Relaxed structures from a DFT study of a Si dangling bond (backed by two Ge and one Si) near the interface of HfO2/SiO2 on Si0.75Ge0.25(001) strained to Si

They can include metastable forms and reference structures, such as a clean host or a free molecule. Learned potentials proposed many of the starting structures, and made any amorphous part.

A reaction's end (Ge22H4Hf33O130Si100, charge +1, net moment 1 μB), relaxed in HSE06:
289
Lattice="10.8885 0 0 0 10.8885 0 1.0626 -0.3853 38.1647" pbc="T T T"
O 2.872 2.749 0.128
Si 4.072 3.848 0.228
O 8.42 7.985 0.247
Si 9.51 9.224 0.224
Si 2.041 7.06 0.274
Si 7.026 7.213 0.298
Si 4.028 9.461 0.276
Si 1.617 1.744 0.351
Si 9.128 3.479 0.397
Si 7.477 1.73 0.488
H 7.231 5.947 1.204
Si 0.307 8.14 1.5
Si 8.542 0.017 1.634
Ge 2.809 0.075 1.589
Si 5.694 2.751 1.619
Si 3.099 5.506 1.623
Ge 0.068 2.779 1.747
Ge 5.529 8.323 1.69
Ge 8.537 5.162 1.916
Si 4.313 1.368 2.961
Ge 1.577 4.225 2.988
Si 9.873 6.836 2.984
Si 1.549 9.504 3.004
Ge 7.056 9.644 3.017
Si 4.364 6.788 3.103
Si 9.793 1.276 3.161
Si 6.934 3.985 3.206
Si 5.626 0.047 4.409
Ge 2.939 2.735 4.358
Ge 8.41 8.148 4.369
Si 2.946 8.178 4.383
Si 8.388 2.646 4.475
Si 0.227 5.495 4.451
Si 5.688 5.464 4.512
Si 0.281 10.833 4.475
Si 6.992 1.342 5.799
Si 1.606 1.36 5.809
Si 4.275 4.103 5.778
Si 9.758 4.078 5.791
Si 1.589 6.847 5.769
Si 7.062 6.811 5.842
Si 4.306 9.534 5.783
Si 9.762 9.515 5.783
Si 2.983 0.034 7.169
Ge 8.374 -0.024 7.163
Si 0.232 2.719 7.169
Ge 5.624 2.72 7.152
Ge 2.926 5.47 7.168
Si 8.433 5.455 7.18
Ge 0.201 8.143 7.178
Si 5.676 8.181 7.176
Si 9.756 1.36 8.534
Ge 1.588 9.563 8.549
Si 4.308 1.362 8.589
Si 1.563 4.091 8.554
Ge 7.014 4.113 8.551
Si 4.334 6.81 8.552
Si 9.743 6.787 8.603
Si 7.025 9.512 8.579
Si 5.705 0.018 9.933
Si 11.052 -0.008 9.916
Si 2.965 2.781 9.905
Si 11.114 5.434 9.949
Si 5.646 5.46 9.95
Ge 8.372 2.686 9.954
Ge 2.978 8.167 9.959
Si 8.378 8.164 9.951
Si 1.567 1.386 11.132
Si 9.716 4.105 11.283
Si 1.575 6.795 11.325
Si 6.998 6.817 11.291
Si 4.389 9.554 11.289
Si 7.012 1.329 11.399
Si 4.323 4.102 11.358
Si 9.71 9.531 11.353
Ge 2.973 0.098 12.506
Ge 11.065 2.645 12.542
Si 2.993 5.527 12.699
Ge 8.345 5.463 12.692
Ge 5.696 8.181 12.748
Si 11.108 8.165 12.677
Si 8.347 -0.04 12.794
Si 5.67 2.718 12.76
Ge 1.574 4.065 13.873
Si 1.657 9.581 13.864
Si 4.298 1.32 14.076
Si 9.774 1.304 14.059
Si 9.752 6.839 14.073
Si 6.991 4.091 14.154
Si 4.248 6.903 14.183
Ge 7.045 9.51 14.347
Si 2.645 2.492 15.224
Si 10.922 5.197 15.222
Si 0.554 0.16 15.284
Si 8.713 2.952 15.312
Si 3.267 8.76 15.345
Si 5.849 5.746 15.444
Si 5.063 10.404 15.392
Si 8.262 7.82 15.626
O 1.573 1.361 15.707
O 9.818 4.086 15.765
O 7.074 6.736 15.866
H 0.796 5.799 16.333
O 8.174 2.184 16.645
O 3.052 3.293 16.569
O 11.2 10.231 16.685
H 5.306 -0.057 16.798
O 2.483 8.643 16.81
O 5.126 5.395 16.858
O 8.906 8.062 17.115
Si 1.283 9.354 17.667
O 6.473 3.535 18.028
Si 7.859 2.707 18.146
Si 2.585 3.374 18.115
O 1.067 3.977 18.228
O 10.045 5.905 18.152
Si 5.316 4.635 18.265
Si 9.797 7.491 18.357
O 11.227 8.243 18.36
O 9.222 3.469 18.623
O 2.664 1.897 18.733
O 3.827 4.206 18.771
Si 10.5 4.483 18.801
O 1.964 10.26 18.817
O 7.458 1.493 19.106
O 5.944 5.553 19.439
Si 2.052 0.749 19.67
O 9.021 7.736 19.784
O 11.435 1.249 20.034
O 6.652 10.07 20.12
Si 7.518 0.54 20.397
O 10.704 4.714 20.372
O 9.11 0.248 20.598
O 2.912 0.572 21.017
Si 6.364 5.178 20.959
Si 10.376 1.02 21.205
O 7.804 4.526 21.246
Si 9.185 7.977 21.382
Hf 5.981 8.79 21.442
O 5.256 4.156 21.589
O 6.353 6.651 21.657
O 7.052 1.206 21.782
O 3.23 5.757 21.827
O 10.339 8.941 21.772
O 10.018 2.403 22.047
Hf 9.694 4.453 21.982
O 4.14 8.225 22.046
O 9.302 6.566 22.228
O 7.833 8.546 22.187
O 2.83 3.146 22.325
O 1.542 7.705 22.304
Si 3.867 4.366 22.35
O 11.033 0.274 22.486
Si 3 7.186 22.528
O 5.404 10.249 22.725
Hf 3.113 1.035 22.927
O 11.257 4.801 23.304
Hf 0.685 9.233 23.283
O 2.581 9.958 23.437
Hf 7.555 6.625 23.477
Hf 6.56 0.845 23.67
O 4.87 1.93 23.722
O 1.565 1.82 23.878
O 3.822 4.594 24.006
O 6.449 5.002 23.988
Hf 10.418 1.541 24.099
O 8.834 4.858 24.1
O 8.387 1.98 24.155
O 3.329 7.204 24.201
O 5.862 7.598 24.206
Hf 1.823 3.829 24.33
Hf 4.429 9.186 24.273
O 11.441 7.826 24.814
Hf 10.404 6.03 24.877
O 8.703 7.432 24.937
O 10.623 10.611 24.887
O 6.198 10.151 25.043
Hf 5.02 5.913 25.148
O 3.689 0.332 25.223
Hf 7.48 3.602 25.17
O 10.982 3.061 25.414
O 1.352 5.481 25.61
O 6.552 1.673 25.677
Hf 4.514 2.188 25.853
O 2.69 3.005 26.049
O 5.564 4.005 26.097
Hf 2.134 7.313 26.161
O 3.687 8.771 26.175
O 6.674 6.268 26.494
O 3.731 6.023 26.667
O 8.59 9.758 26.67
O 9.765 5.99 26.758
Hf 6.811 -0.249 26.898
Hf 8.279 7.575 26.932
Hf 10.509 10.421 26.935
O 1.436 0.77 27.021
O 1.262 9.117 27.025
O 7.962 3.748 27.069
Hf 3.002 10.469 27.057
O 9.908 1.449 27.196
Hf 0.914 2.707 27.308
O 4.665 0.904 27.503
O 6.484 8.825 27.719
Hf 6.487 4.914 28.055
O 1.908 6.887 28.219
O 9.958 7.926 28.168
O 7.232 1.131 28.333
O 10.359 3.906 28.369
Hf 8.846 2.486 28.525
O 2.215 3.776 28.479
O 4.881 3.685 28.64
Hf 3.356 5.46 28.643
O 8.012 6.157 28.709
Hf 9.944 5.857 28.882
O 5.19 6.401 29.007
O 2.757 9.701 29.021
O 10.602 10.317 29.022
Hf 0.816 8.504 29.122
Hf 5.563 1.867 29.349
O 0.891 1.866 29.528
Hf 5.74 8.339 29.542
O 7.271 3.451 29.562
O 5.366 10.485 29.805
O 3.698 1.504 30.059
O 11.032 6.938 30.273
O 9.229 1.844 30.418
Hf 2.328 2.969 30.362
O 2.851 5.109 30.529
O 7.355 8.221 30.526
Hf 10.866 0.477 30.727
Hf 3.567 10.363 30.675
O 9.526 4.596 30.985
O 0.907 9.353 31.033
O 4.395 8.491 31.067
O 5.845 2.449 31.407
Hf 7.904 3.225 31.532
O 1.924 0.843 31.763
O 1.063 3.673 31.862
Si 7.697 8.419 32.087
O 3.519 3.398 32.203
Si 10.58 4.472 32.188
O 7.034 4.909 32.209
Hf 11.145 7.857 32.278
O 9.873 0.079 32.435
O 2.385 7.215 32.419
O 9.157 7.864 32.358
O 7.446 9.964 32.471
Hf 2.515 5.188 32.602
Si 4.819 2.588 32.666
O 7.838 1.724 32.821
O 11.234 5.815 32.786
O 6.501 7.589 32.909
O 3.186 9.845 32.881
Si 8.407 0.246 33.077
O 4.22 1.128 33.067
O 4.717 5.957 33.095
Hf 4.039 7.963 33.111
Si 2.714 0.481 33.153
Si 6.363 5.937 33.214
O 9.822 3.593 33.351
O 5.418 3.298 34.012
O 11.192 8.693 34.097
O 1.883 0.824 34.462
O 2.436 5.18 34.575
O 7.199 5.81 34.618
O 8.259 0.04 34.703
Si 9.988 3.417 34.989
O 3.415 7.601 34.981
O 11.503 2.89 35.407
O 9.267 7.431 35.4
O 3.489 2.521 35.537
O 8.809 2.453 35.498
Si 5.112 2.77 35.532
Si 10.765 8.099 35.513
Si 1.96 1.943 35.634
O 9.584 4.866 35.589
Si 8.464 6.048 35.599
Si 2.449 6.431 35.584
Si 7.798 1.199 35.718
O 6.193 1.543 35.668
O 11.833 6.956 35.903
O 5.465 3.753 36.796
O 10.77 9.148 36.796
O 1.91 1.186 37.071
O 2.87 5.862 37.06
O 7.755 6.104 37.076
O 8.073 0.696 37.228
H 5.774 9.642 37.252
O 4.045 7.922 37.969
